Relaxed structures: P63/mmc CuScO2(10-10) on I4/mmm Bi2O2Se(101)

2 cells of CuScO2(10-10) on 3 of Bi2O2Se(101), with [1-210] along [1-1-1]; the film is strained by +4.3% and −2.0% in the plane and −0.3% along its normal. The learned potential PET-MAD placed the film on the substrate, for up to three pairs of terminations. DFT then relaxed up to 6 Å on each side of the interface, with the rest of the substrate held and the rest of the film rigid, and the same atoms of each slab alone.

The interface (36 Bi, 28 Cu, 92 O, 28 Sc and 18 Se atoms), relaxed in r2SCAN+rVV10:
202
Lattice="1.9422 6.4131 0 -9.7112 6.4131 0 0 0 56" pbc="T T F"
Bi -0.015 1.358 7.569
Bi -5.842 7.771 7.569
Bi -1.958 7.771 7.569
O -1.944 2.594 7.746
O -7.77 9.007 7.746
O -3.886 9.007 7.746
Se -7.763 5.837 8.669
Se -3.879 5.837 8.669
Se 0.006 5.837 8.669
O -0.001 2.232 9.549
O -5.827 8.645 9.549
O -1.943 8.645 9.549
Bi -1.945 3.426 9.758
Bi -7.772 9.839 9.758
Bi -3.887 9.839 9.758
Bi -0.001 0.46 11.144
Bi -5.828 6.873 11.144
Bi -1.943 6.873 11.144
O -1.942 1.754 11.429
O -7.769 8.167 11.429
O -3.884 8.167 11.429
Se -3.884 4.706 12.35
Se 0 4.706 12.35
Se -5.827 11.119 12.35
O 0 1.205 13.275
O -5.827 7.618 13.275
O -1.942 7.618 13.275
Bi -1.942 2.407 13.657
Bi -7.769 8.82 13.657
Bi -3.885 8.82 13.657
Bi -5.827 5.828 14.744
Bi -1.942 5.828 14.744
Bi -7.769 12.241 14.744
O -7.769 7.03 15.126
O -3.885 7.03 15.126
O 0 7.03 15.126
Se -3.885 3.529 16.051
Se 0 3.529 16.051
Se -5.827 9.942 16.051
O 0 0.029 16.977
O -5.827 6.442 16.977
O -1.942 6.442 16.977
Bi -7.769 7.644 17.359
Bi -3.884 7.644 17.359
Bi 0 7.644 17.359
Bi -5.827 4.652 18.446
Bi -1.942 4.652 18.446
Bi -7.769 11.065 18.446
O -7.769 5.854 18.828
O -3.884 5.854 18.828
O 0 5.854 18.828
Se 0 2.353 19.754
Se -5.827 8.766 19.754
Se -1.942 8.766 19.754
O -5.827 5.265 20.679
O -1.942 5.265 20.679
O -7.769 11.678 20.679
Bi -7.769 6.467 21.061
Bi -3.885 6.467 21.061
Bi 0 6.467 21.061
Bi -1.942 3.475 22.148
Bi -7.769 9.888 22.148
Bi -3.885 9.888 22.148
O -3.884 4.677 22.53
O 0 4.677 22.53
O -5.827 11.09 22.53
Se -5.777 7.553 23.392
Se 0.002 1.175 23.475
Se -1.908 7.589 23.468
O -7.806 10.596 24.293
O -5.849 4.145 24.373
O -1.861 4.104 24.418
Bi -7.891 5.382 24.632
Bi -3.903 5.391 24.641
Bi 0.054 5.361 24.657
Bi -3.955 8.857 25.883
Bi -1.892 2.487 26.116
O -3.858 3.582 26.182
O -5.941 9.982 26.207
O 0.098 3.721 26.509
Bi -7.78 8.661 26.601
Se -5.756 6.548 27.001
Se -1.852 6.618 27.339
Se -0.039 0.172 27.408
O -3.951 9.64 27.955
O -1.969 3.392 28.24
Bi -4 4.444 28.194
Bi -5.715 10.955 28.169
Bi -0.202 4.745 28.362
O -7.492 9.463 28.612
O -4.094 2.831 30.245
O -6.688 6.999 30.273
O -3.245 5.923 30.363
Cu -4.95 6.541 30.355
Cu -3.893 9.637 30.537
O -5.581 10.263 30.459
Sc -7.102 8.907 30.778
Sc -1.972 7.361 31.045
Sc -2.768 4.09 31.171
Sc -7.984 5.758 31.178
O -8.584 7.652 31.906
O -7.604 10.867 31.882
O -2.317 2.171 31.995
Cu 0.41 4.98 32.041
O -1.311 5.467 31.962
Cu -0.596 1.685 32.081
Cu -4.509 8.152 32.81
O -6.246 8.671 32.836
O -3.69 4.388 32.934
Cu -5.426 4.927 32.9
O -2.768 7.617 32.902
O -7.157 5.478 32.969
Sc -3.242 2.495 33.825
Sc -2.268 5.734 33.816
Sc -7.649 7.402 33.781
Sc -6.694 10.526 33.755
Cu -0.115 3.337 34.706
O -1.842 3.847 34.722
O -9.068 6.029 34.691
Cu 0.863 6.538 34.691
O -0.874 7.043 34.725
O -8.098 9.249 34.703
O -4.221 2.82 35.638
O -3.25 6.027 35.638
Cu -4.981 6.556 35.633
O -6.718 7.066 35.639
Cu -4.01 9.762 35.633
O -5.747 10.273 35.639
Sc -2.797 4.143 36.553
Sc -8.138 5.744 36.554
Sc -1.826 7.349 36.553
Sc -7.167 8.95 36.554
Cu -0.611 1.746 37.474
O -2.348 2.258 37.467
Cu 0.36 4.952 37.474
O -1.376 5.465 37.467
O -8.591 7.628 37.469
O -7.62 10.835 37.469
O -3.736 4.423 38.412
Cu -5.467 4.952 38.407
O -7.203 5.463 38.413
O -2.764 7.63 38.412
Cu -4.496 8.159 38.407
O -6.232 8.669 38.413
Sc -3.283 2.54 39.327
Sc -2.312 5.746 39.327
Sc -7.652 7.347 39.328
Sc -6.681 10.554 39.328
Cu -0.125 3.349 40.248
O -1.862 3.861 40.241
O -9.077 6.025 40.243
Cu 0.846 6.556 40.248
O -0.891 7.068 40.241
O -8.106 9.231 40.243
O -4.221 2.82 41.186
O -3.25 6.027 41.186
Cu -4.981 6.556 41.18
O -6.718 7.066 41.186
Cu -4.01 9.762 41.18
O -5.747 10.273 41.186
Sc -2.797 4.143 42.1
Sc -8.138 5.744 42.102
Sc -1.826 7.349 42.1
Sc -7.167 8.95 42.102
Cu -0.611 1.746 43.022
O -2.348 2.258 43.015
Cu 0.36 4.952 43.022
O -1.376 5.465 43.015
O -8.591 7.628 43.017
O -7.62 10.835 43.017
O -3.742 4.431 43.934
O -7.195 5.456 43.935
O -2.771 7.638 43.934
O -6.224 8.662 43.935
Cu -5.468 4.946 43.952
Cu -4.497 8.153 43.952
Sc -3.334 2.558 44.853
Sc -2.363 5.764 44.853
Sc -7.599 7.328 44.854
Sc -6.628 10.535 44.854
Cu -0.126 3.342 45.721
O -1.861 3.86 45.718
O -9.076 6.024 45.721
Cu 0.845 6.548 45.721
O -0.89 7.067 45.718
O -8.104 9.231 45.721
Cu -4.981 6.553 46.572
Cu -4.01 9.759 46.572
O -4.225 2.83 46.72
O -3.254 6.037 46.72
O -6.711 7.06 46.72
O -5.74 10.267 46.72
Sc -2.6 4.082 47.581
Sc -8.334 5.798 47.582
Sc -1.629 7.289 47.581
Sc -7.363 9.005 47.582
Cu -0.611 1.736 48.393
O -2.342 2.254 48.422
Cu 0.361 4.942 48.393
O -1.371 5.461 48.422
O -8.593 7.625 48.428
O -7.621 10.832 48.428

The strained slab of P63/mmc CuScO2(10-10) alone (28 Cu, 56 O and 28 Sc atoms), relaxed in r2SCAN+rVV10:
112
Lattice="1.9422 6.4131 0 -9.7112 6.4131 0 0 0 32" pbc="T T F"
O -4.223 2.829 6.898
O -3.252 6.035 6.898
Cu -4.981 6.553 6.947
O -6.71 7.073 6.899
Cu -4.01 9.761 6.948
O -5.739 10.28 6.899
Sc -3.002 4.21 7.744
Sc -7.932 5.693 7.745
Sc -2.032 7.416 7.744
Sc -6.96 8.899 7.745
O -2.338 2.259 8.6
O -1.367 5.466 8.6
O -8.597 7.643 8.6
O -7.625 10.85 8.601
Cu -0.612 1.744 8.747
Cu 0.36 4.951 8.746
O -3.736 4.433 9.608
Cu -5.467 4.95 9.599
O -7.199 5.47 9.61
O -2.765 7.639 9.608
Cu -4.496 8.157 9.6
O -6.227 8.676 9.61
Sc -3.223 2.527 10.471
Sc -2.252 5.734 10.471
Sc -7.712 7.375 10.472
Sc -6.741 10.582 10.472
Cu -0.126 3.346 11.362
O -1.849 3.862 11.387
O -9.084 6.04 11.389
Cu 0.846 6.556 11.361
O -0.878 7.068 11.387
O -8.113 9.247 11.389
O -4.219 2.828 12.314
O -3.248 6.034 12.314
Cu -4.979 6.563 12.309
O -6.715 7.074 12.315
Cu -4.008 9.77 12.309
O -5.744 10.28 12.315
Sc -2.795 4.15 13.229
Sc -8.136 5.751 13.23
Sc -1.824 7.357 13.229
Sc -7.164 8.958 13.23
Cu -0.608 1.753 14.15
O -2.345 2.266 14.143
Cu 0.363 4.96 14.15
O -1.374 5.472 14.143
O -8.589 7.636 14.145
O -7.618 10.842 14.145
O -3.733 4.431 15.088
Cu -5.464 4.96 15.082
O -7.201 5.47 15.088
O -2.762 7.638 15.088
Cu -4.493 8.166 15.082
O -6.23 8.677 15.088
Sc -3.28 2.547 16.003
Sc -2.309 5.754 16.003
Sc -7.65 7.355 16.004
Sc -6.679 10.561 16.004
Cu -0.123 3.357 16.924
O -1.86 3.869 16.917
O -9.074 6.032 16.919
Cu 0.848 6.563 16.924
O -0.889 7.075 16.917
O -8.103 9.239 16.919
O -4.219 2.828 17.862
O -3.248 6.034 17.862
Cu -4.979 6.563 17.856
O -6.715 7.074 17.862
Cu -4.008 9.77 17.856
O -5.744 10.28 17.862
Sc -2.795 4.15 18.776
Sc -8.136 5.751 18.778
Sc -1.824 7.357 18.776
Sc -7.164 8.958 18.778
Cu -0.608 1.753 19.698
O -2.345 2.266 19.691
Cu 0.363 4.96 19.698
O -1.374 5.472 19.691
O -8.589 7.636 19.693
O -7.618 10.842 19.693
O -3.74 4.439 20.61
Cu -5.465 4.954 20.628
O -7.193 5.463 20.611
O -2.769 7.645 20.61
Cu -4.494 8.161 20.628
O -6.222 8.67 20.611
Sc -3.332 2.565 21.529
Sc -2.361 5.772 21.529
Sc -7.597 7.336 21.53
Sc -6.626 10.542 21.53
Cu -0.124 3.349 22.397
O -1.859 3.868 22.394
O -9.073 6.032 22.397
Cu 0.848 6.556 22.397
O -0.888 7.074 22.394
O -8.102 9.239 22.397
Cu -4.979 6.56 23.248
Cu -4.008 9.767 23.248
O -4.223 2.838 23.396
O -3.252 6.044 23.396
O -6.709 7.068 23.396
O -5.738 10.274 23.396
Sc -2.598 4.09 24.256
Sc -8.332 5.805 24.258
Sc -1.627 7.296 24.256
Sc -7.361 9.012 24.258
Cu -0.608 1.744 25.069
O -2.34 2.262 25.098
Cu 0.363 4.95 25.069
O -1.369 5.468 25.098
O -8.59 7.633 25.104
O -7.619 10.839 25.104
